Relaxed structures: Ta3Pd

Films of Ta3Pd were cut with (010) or (100) faces. Each has the bulk's composition, and bare surfaces. Indices refer to the conventional cell of the ordered crystal (Cmmm). On the cubic axes of the simpler crystal in which Pd and Ta aren't told apart, (010) is of the type {110} and (100) is of the type {100}. The in-plane lattice was held at the bulk's, and all atoms relaxed.

The (010) surface of Ta3Pd (Cmmm), 11.0 Å film, relaxed in r2SCAN:
20
Lattice="8.8659 0 0 0 3.4699 0 0 0 21.8175" pbc="T T F"
Ta 0 1.735 6.446
Ta 2.224 0 6.498
Ta 6.642 0 6.498
Pd 4.433 1.735 6.63
Ta 2.273 1.735 8.644
Ta 6.593 1.735 8.644
Ta 0 0 8.664
Pd 4.433 0 8.757
Ta 2.307 0 10.909
Ta 6.559 0 10.909
Ta 0 1.735 10.909
Pd 4.433 1.735 10.909
Pd 4.433 0 13.061
Ta 0 0 13.153
Ta 2.273 1.735 13.174
Ta 6.593 1.735 13.174
Pd 4.433 1.735 15.187
Ta 2.224 0 15.319
Ta 6.642 0 15.319
Ta 0 1.735 15.371

The (010) surface of Ta3Pd (Cmmm), 11.0 Å film, relaxed in PBEsol:
20
Lattice="8.8336 0 0 0 3.4435 0 0 0 21.8175" pbc="T T F"
Ta 2.227 0 6.53
Ta 6.607 0 6.53
Ta 0 1.722 6.489
Pd 4.417 1.722 6.659
Ta 0 0 8.684
Ta 2.267 1.722 8.666
Ta 6.567 1.722 8.666
Pd 4.417 0 8.773
Ta 2.302 0 10.909
Ta 6.532 0 10.909
Ta 0 1.722 10.909
Pd 4.417 1.722 10.909
Pd 4.417 0 13.044
Ta 0 0 13.133
Ta 2.267 1.722 13.151
Ta 6.567 1.722 13.151
Pd 4.417 1.722 15.159
Ta 2.227 0 15.287
Ta 6.607 0 15.287
Ta 0 1.722 15.328

The (100) surface of Ta3Pd (Cmmm), 10.3 Å film, relaxed in r2SCAN:
24
Lattice="8.8659 0 0 0 4.4447 0 0 0 21.6084" pbc="T T F"
Pd 4.433 2.222 6.423
Ta 2.21 0 6.643
Ta 6.656 0 6.643
Ta 0 2.222 6.689
Pd 4.433 0 8.049
Ta 2.356 2.222 8.19
Ta 6.51 2.222 8.19
Ta 0 0 8.267
Ta 2.334 0 9.9
Ta 6.532 0 9.9
Ta 0 2.222 9.939
Pd 4.433 2.222 9.955
Ta 0 0 11.669
Pd 4.433 0 11.654
Ta 2.334 2.222 11.708
Ta 6.532 2.222 11.708
Ta 0 2.222 13.342
Ta 2.356 0 13.418
Ta 6.51 0 13.418
Pd 4.433 2.222 13.56
Ta 0 0 14.92
Ta 2.21 2.222 14.966
Ta 6.656 2.222 14.966
Pd 4.433 0 15.185

The (100) surface of Ta3Pd (Cmmm), 10.3 Å film, relaxed in PBEsol:
24
Lattice="8.8336 0 0 0 4.4085 0 0 0 21.6084" pbc="T T F"
Pd 4.417 2.204 6.459
Ta 2.198 0 6.66
Ta 6.636 0 6.66
Ta 0 2.204 6.699
Pd 4.417 0 8.076
Ta 2.348 2.204 8.206
Ta 6.485 2.204 8.206
Ta 0 0 8.287
Ta 2.329 0 9.904
Ta 6.505 0 9.904
Ta 0 2.204 9.946
Pd 4.417 2.204 9.958
Ta 0 0 11.662
Pd 4.417 0 11.65
Ta 2.329 2.204 11.704
Ta 6.505 2.204 11.704
Ta 0 2.204 13.322
Ta 2.348 0 13.402
Ta 6.485 0 13.402
Pd 4.417 2.204 13.532
Ta 0 0 14.909
Ta 2.198 2.204 14.948
Ta 6.636 2.204 14.948
Pd 4.417 0 15.149
